Relaxed surfaces of Ag (P-31m)

Miller indices refer to the conventional cell with roughly a = 5.0 Å, c = 21.0 Å. A slab's termination, or an adsorbate's site, needn't be the most stable one. Unless it was free, the lattice is the bulk crystal's, which may come from another functional.

A (10-14) slab (Ag100), relaxed in r2SCAN+rVV10 with the first 38 atoms held:
100
Lattice="4.9761 0 0 0 26.972 0 0 0 27.4676" pbc="T T F"
Ag 4.146 4.315 11.322
Ag 4.146 13.434 11.426
Ag 3.315 24.904 11.621
Ag 3.317 7.049 11.727
Ag 3.339 16.143 11.86
Ag 2.488 0.665 12.024
Ag 2.488 9.782 12.129
Ag 2.488 18.709 12.077
Ag 1.638 21.276 12.293
Ag 1.659 3.398 12.426
Ag 1.661 12.515 12.532
Ag 0.83 23.985 12.727
Ag 0.83 6.132 12.831
Ag 0.851 15.272 12.908
Ag 0 26.713 13.124
Ag 0 8.864 13.234
Ag 4.189 20.334 13.426
Ag 4.147 2.479 13.532
Ag 4.146 11.596 13.639
Ag 3.319 23.069 13.829
Ag 3.317 5.214 13.935
Ag 3.275 14.331 14.041
Ag 2.488 25.801 14.234
Ag 2.488 7.952 14.344
Ag 1.658 1.561 14.636
Ag 1.638 19.393 14.559
Ag 1.658 10.68 14.74
Ag 0.827 22.15 14.935
Ag 0.829 4.295 15.041
Ag 0.851 13.389 15.174
Ag 0 24.883 15.339
Ag 0 7.027 15.443
Ag 0 15.955 15.391
Ag 4.126 18.521 15.608
Ag 4.147 0.644 15.741
Ag 4.149 9.761 15.847
Ag 3.319 21.231 16.042
Ag 3.318 3.377 16.146
Ag 3.266 1.667 7.331
Ag 3.267 10.724 7.427
Ag 2.467 4.372 7.698
Ag 2.469 13.414 7.778
Ag 1.616 24.998 8.007
Ag 1.659 7.095 8.069
Ag 1.607 16.065 8.119
Ag 0.794 0.724 8.284
Ag 0.8 9.789 8.393
Ag 0.719 18.699 8.532
Ag 4.976 3.455 8.653
Ag 4.957 21.325 8.733
Ag 0 12.519 8.754
Ag 4.164 6.173 9.05
Ag 4.125 24.013 8.981
Ag 4.138 15.221 9.133
Ag 3.321 26.728 9.364
Ag 3.323 8.861 9.482
Ag 3.269 17.847 9.509
Ag 2.501 20.466 9.703
Ag 2.458 2.509 9.837
Ag 2.467 11.603 9.938
Ag 1.661 23.114 10.068
Ag 1.64 5.253 10.223
Ag 1.635 14.332 10.323
Ag 0.812 25.848 10.523
Ag 0.812 7.983 10.621
Ag 0.759 17.039 10.732
Ag 4.957 1.592 10.918
Ag 4.963 10.71 11.039
Ag 4.14 22.176 11.238
Ag 3.324 12.488 16.23
Ag 2.501 23.955 16.429
Ag 2.507 6.101 16.55
Ag 1.729 17.625 16.736
Ag 1.676 26.682 16.847
Ag 1.676 8.817 16.945
Ag 0.853 20.333 17.144
Ag 0.848 2.44 17.245
Ag 0.827 11.551 17.399
Ag 0.021 23.062 17.529
Ag 0.03 5.184 17.63
Ag 4.963 14.198 17.764
Ag 4.195 16.818 17.959
Ag 4.141 25.804 17.986
Ag 4.143 7.937 18.104
Ag 3.327 19.444 18.335
Ag 3.3 1.519 18.418
Ag 3.339 10.652 18.486
Ag 2.507 13.34 18.735
Ag 2.488 22.146 18.714
Ag 2.489 4.238 18.815
Ag 1.769 15.966 18.936
Ag 1.688 24.876 19.074
Ag 1.694 6.969 19.184
Ag 0.881 18.6 19.349
Ag 0.829 0.598 19.399
Ag 0.872 9.667 19.46
Ag 0.019 21.251 19.69
Ag 0.021 3.321 19.769
Ag 4.198 23.941 20.04
Ag 4.198 6.026 20.137

A (10-15) slab (Ag100), relaxed in r2SCAN+rVV10 with the first 38 atoms held:
100
Lattice="4.9761 0 0 2.4881 29.9104 0 0 0 26.3012" pbc="T T F"
Ag 5.806 11.117 11.012
Ag 3.339 21.175 11.156
Ag 4.126 27.21 11.211
Ag 4.147 7.409 11.304
Ag 1.661 17.494 11.423
Ag 2.488 3.704 11.597
Ag 4.976 13.788 11.715
Ag 2.488 23.701 11.656
Ag 0.827 -0.002 11.89
Ag 3.317 10.083 12.008
Ag 5.827 20.193 12.102
Ag 6.614 26.228 12.156
Ag 1.658 6.375 12.3
Ag 4.146 16.458 12.42
Ag 4.976 2.67 12.594
Ag 2.488 12.759 12.717
Ag 5.807 28.872 12.887
Ag 0.829 9.047 13.005
Ag 3.275 19.132 13.123
Ag 4.189 25.166 13.178
Ag 4.147 5.341 13.296
Ag 1.658 15.426 13.414
Ag 2.488 1.629 13.584
Ag 4.976 11.718 13.708
Ag 3.319 27.84 13.881
Ag 3.318 8.013 14.001
Ag 5.827 18.071 14.145
Ag 6.614 24.105 14.2
Ag 1.659 4.305 14.293
Ag 4.149 14.39 14.412
Ag 4.976 0.6 14.586
Ag 4.976 20.597 14.645
Ag 2.488 10.683 14.704
Ag 5.803 26.804 14.879
Ag 0.829 6.979 14.997
Ag 3.339 17.089 15.091
Ag 4.126 23.123 15.145
Ag 4.146 3.271 15.289
Ag 1.615 1.501 7.381
Ag 4.12 11.576 7.445
Ag 6.589 21.396 7.434
Ag 2.445 7.886 7.713
Ag 4.97 17.861 7.818
Ag 0.834 4.183 7.959
Ag 3.347 14.236 8.076
Ag 4.102 0.471 8.26
Ag 1.643 10.534 8.3
Ag 4.109 20.46 8.334
Ag 4.959 6.812 8.565
Ag 2.497 16.849 8.687
Ag 3.336 3.16 8.841
Ag 5.843 13.205 8.953
Ag 3.275 23.035 8.971
Ag 4.099 29.26 9.203
Ag 4.16 9.464 9.26
Ag 1.668 19.471 9.384
Ag 2.48 25.659 9.521
Ag 2.496 5.784 9.552
Ag 4.999 15.833 9.694
Ag 0.81 2.099 9.923
Ag 3.316 12.157 10.031
Ag 5.784 22.097 10.018
Ag 6.593 28.258 10.154
Ag 1.648 8.454 10.319
Ag 4.138 18.513 10.442
Ag 4.978 24.668 10.45
Ag 4.961 4.766 10.601
Ag 2.482 14.828 10.719
Ag 3.299 1.036 10.906
Ag 1.677 13.352 15.396
Ag 4.982 29.471 15.583
Ag 4.991 9.622 15.7
Ag 2.486 19.63 15.852
Ag 3.327 25.785 15.859
Ag 3.328 5.933 15.982
Ag 5.848 16.04 16.147
Ag 1.66 2.231 16.271
Ag 6.657 22.201 16.283
Ag 4.166 12.288 16.378
Ag 2.465 28.466 16.607
Ag 2.48 8.604 16.749
Ag 4.985 18.639 16.78
Ag 5.796 24.828 16.917
Ag 0.816 4.924 17.041
Ag 3.365 15.038 17.098
Ag 4.109 1.183 17.349
Ag 4.189 21.263 17.331
Ag 1.64 11.227 17.46
Ag 4.967 27.449 17.614
Ag 4.993 7.576 17.736
Ag 3.333 3.854 18.001
Ag 5.85 13.917 18.041
Ag 3.355 23.838 17.967
Ag 1.63 0.152 18.226
Ag 4.142 10.205 18.342
Ag 2.494 26.438 18.483
Ag 2.531 6.502 18.588
Ag 0.856 2.812 18.856
Ag 3.361 12.887 18.92
Ag 5.851 22.902 18.868
